Relaxed surfaces of Pt3Tl2 (P63/mmc)

Miller indices refer to the conventional cell with roughly a = 5.6 Å, c = 13.9 Å. A slab's termination, or an adsorbate's site, needn't be the most stable one. Unless it was free, the lattice is the bulk crystal's, which may come from another functional.

A (0001) slab with CO added as an adsorbate (1 C, 1 O, 12 Pt and 8 Tl atoms), relaxed in RPBE with the first 15 atoms held:
22
Lattice="5.7835 0 0 -2.8917 5.0086 0 0 0 28.72" pbc="T T F"
Tl 0 3.339 5.895
Tl 2.892 1.67 8.046
Pt 0 1.649 8.348
Pt -1.464 4.184 8.348
Pt 1.464 4.184 8.348
Pt 1.439 0.831 10.762
Pt 4.344 0.831 10.762
Tl 0 3.339 10.842
Pt 2.892 3.347 10.762
Tl 0 0 13.11
Tl 2.892 1.67 13.11
Tl 0 3.339 15.378
Pt 1.439 0.831 15.458
Pt 4.344 0.831 15.458
Pt 2.892 3.347 15.458
Pt 0 1.66 18.05
Tl 2.892 1.67 17.991
Pt -1.455 4.18 18.049
Pt 1.455 4.179 18.049
C 0.001 3.34 19.315
O 0.001 3.34 20.537
Tl 0.001 0.001 20.662

A (0001) slab with CO added as an adsorbate (1 C, 1 O, 12 Pt and 8 Tl atoms), relaxed in RPBE with the first 15 atoms held:
22
Lattice="5.7835 0 0 -2.8917 5.0086 0 0 0 28.72" pbc="T T F"
Tl 0 0 5.963
Tl 2.892 1.67 8.074
Pt 0 1.687 8.349
Pt -1.431 4.165 8.349
Pt 1.431 4.165 8.349
Pt 1.439 0.831 10.762
Pt 4.344 0.831 10.762
Tl 0 3.339 10.842
Pt 2.892 3.347 10.762
Tl 0 0 13.11
Tl 2.892 1.67 13.11
Tl 0 3.339 15.378
Pt 1.439 0.831 15.458
Pt 4.344 0.831 15.458
Pt 2.892 3.347 15.458
Tl 2.893 1.668 18.018
Pt 0.001 1.68 18.116
Pt -1.435 4.167 18.119
Pt 1.437 4.166 18.117
C 0 0 19.372
O -0.001 0.002 20.592
Tl 0.002 3.337 20.775

A (0001) slab (12 Pt and 8 Tl atoms), relaxed in RPBE with the first 15 atoms held:
20
Lattice="5.7835 0 0 -2.8917 5.0086 0 0 0 28.72" pbc="T T F"
Tl 0 3.339 5.895
Tl 2.892 1.67 8.046
Pt 0 1.649 8.348
Pt -1.464 4.184 8.348
Pt 1.464 4.184 8.348
Pt 1.439 0.831 10.762
Pt 4.344 0.831 10.762
Tl 0 3.339 10.842
Pt 2.892 3.347 10.762
Tl 0 0 13.11
Tl 2.892 1.67 13.11
Tl 0 3.339 15.378
Pt 1.439 0.831 15.458
Pt 4.344 0.831 15.458
Pt 2.892 3.347 15.458
Pt 0 1.687 17.861
Pt -1.432 4.166 17.86
Pt 1.432 4.166 17.86
Tl 2.892 1.67 18.153
Tl 0.001 0.001 20.243
